Relaxed surfaces of Zr2Sc3Bi3 (P63/mcm)

Miller indices refer to the conventional cell with roughly a = 8.7 Å, c = 5.9 Å. A slab's termination, or an adsorbate's site, needn't be the most stable one. Unless it was free, the lattice is the bulk crystal's, which may come from another functional.

A (0001) slab with CH3 added as an adsorbate (Bi12CH3Sc12Zr8), relaxed in r2SCAN+rVV10 with the first 23 atoms held:
36
Lattice="8.6601 0 0 -4.33 7.4998 0 0 0 26.8017" pbc="T T F"
Zr 0 5 6.477
Bi 3.292 0.099 7.414
Bi 6.929 2.802 7.414
Bi 2.77 4.6 7.414
Sc 1.114 2.054 7.949
Sc -3.108 5.508 7.949
Sc 1.994 7.438 7.949
Zr 4.33 2.5 9.108
Zr 0 5 9.178
Sc -1.12 1.959 10.617
Sc 3.193 5.551 10.617
Sc -2.074 7.49 10.617
Bi 5.347 0.028 10.71
Bi 1.681 2.856 10.71
Bi 5.963 4.616 10.71
Zr 0 5 12.112
Zr 4.33 2.5 12.189
Bi -1.633 2.883 13.592
Bi 2.649 4.644 13.592
Bi -1.016 7.472 13.592
Sc 6.404 0.01 13.684
Sc 1.137 1.949 13.684
Sc 5.45 5.541 13.684
Zr 4.331 2.485 15.128
Zr -0.011 5.011 15.187
Sc 7.489 2.013 16.343
Sc 3.278 5.427 16.345
Sc 2.432 0.097 16.595
Bi 1.181 7.399 16.726
Bi 1.557 2.973 16.779
Bi -2.611 4.618 16.908
Zr 4.203 2.286 17.867
H 1.81 0.18 18.866
C 2.838 0.589 18.925
H -0.893 7.31 19.411
H 2.699 1.398 19.667

A (0001) slab with CH3 added as an adsorbate (Bi12CH3Sc12Zr8), relaxed in r2SCAN+rVV10 with the first 23 atoms held:
36
Lattice="8.6601 0 0 -4.33 7.4998 0 0 0 26.8017" pbc="T T F"
Zr 0 5 6.477
Bi 3.292 0.099 7.414
Bi 6.929 2.802 7.414
Bi 2.77 4.6 7.414
Sc 1.114 2.054 7.949
Sc -3.108 5.508 7.949
Sc 1.994 7.438 7.949
Zr 4.33 2.5 9.108
Zr 0 5 9.178
Sc -1.12 1.959 10.617
Sc 3.193 5.551 10.617
Sc -2.074 7.49 10.617
Bi 5.347 0.028 10.71
Bi 1.681 2.856 10.71
Bi 5.963 4.616 10.71
Zr 0 5 12.112
Zr 4.33 2.5 12.189
Bi -1.633 2.883 13.592
Bi 2.649 4.644 13.592
Bi -1.016 7.472 13.592
Sc 6.404 0.01 13.684
Sc 1.137 1.949 13.684
Sc 5.45 5.541 13.684
Zr 4.33 2.5 15.097
Zr 0 4.999 15.171
Sc 2.011 0.059 16.365
Sc 7.602 1.713 16.366
Sc 3.376 5.728 16.366
Bi 1.651 3.047 16.834
Bi -2.517 4.545 16.833
Bi 0.865 7.405 16.833
Zr 4.33 2.499 17.833
C 0 -0.001 17.904
H 0.989 0.039 18.411
H 8.132 0.837 18.411
H 3.87 6.623 18.411

A (0001) slab with CH3 added as an adsorbate (Bi12CH3Sc12Zr8), relaxed in r2SCAN+rVV10 with the first 23 atoms held:
36
Lattice="8.6601 0 0 -4.33 7.4998 0 0 0 26.8017" pbc="T T F"
Zr 0 5 6.477
Bi 3.292 0.099 7.414
Bi 6.929 2.802 7.414
Bi 2.77 4.6 7.414
Sc 1.114 2.054 7.949
Sc -3.108 5.508 7.949
Sc 1.994 7.438 7.949
Zr 4.33 2.5 9.108
Zr 0 5 9.178
Sc -1.12 1.959 10.617
Sc 3.193 5.551 10.617
Sc -2.074 7.49 10.617
Bi 5.347 0.028 10.71
Bi 1.681 2.856 10.71
Bi 5.963 4.616 10.71
Zr 0 5 12.112
Zr 4.33 2.5 12.189
Bi -1.633 2.883 13.592
Bi 2.649 4.644 13.592
Bi -1.016 7.472 13.592
Sc 6.404 0.01 13.684
Sc 1.137 1.949 13.684
Sc 5.45 5.541 13.684
Zr 4.33 2.5 15.083
Zr 0 5 15.195
Sc 2.337 0.05 16.359
Sc 7.446 1.999 16.36
Sc 3.206 5.451 16.358
Bi 1.576 2.889 16.861
Bi -2.616 4.689 16.865
Bi 1.039 7.421 16.862
Zr 4.328 2.502 17.95
C 4.32 2.503 20.174
H 3.667 1.71 20.555
H 5.328 2.336 20.571
H 3.954 3.461 20.56
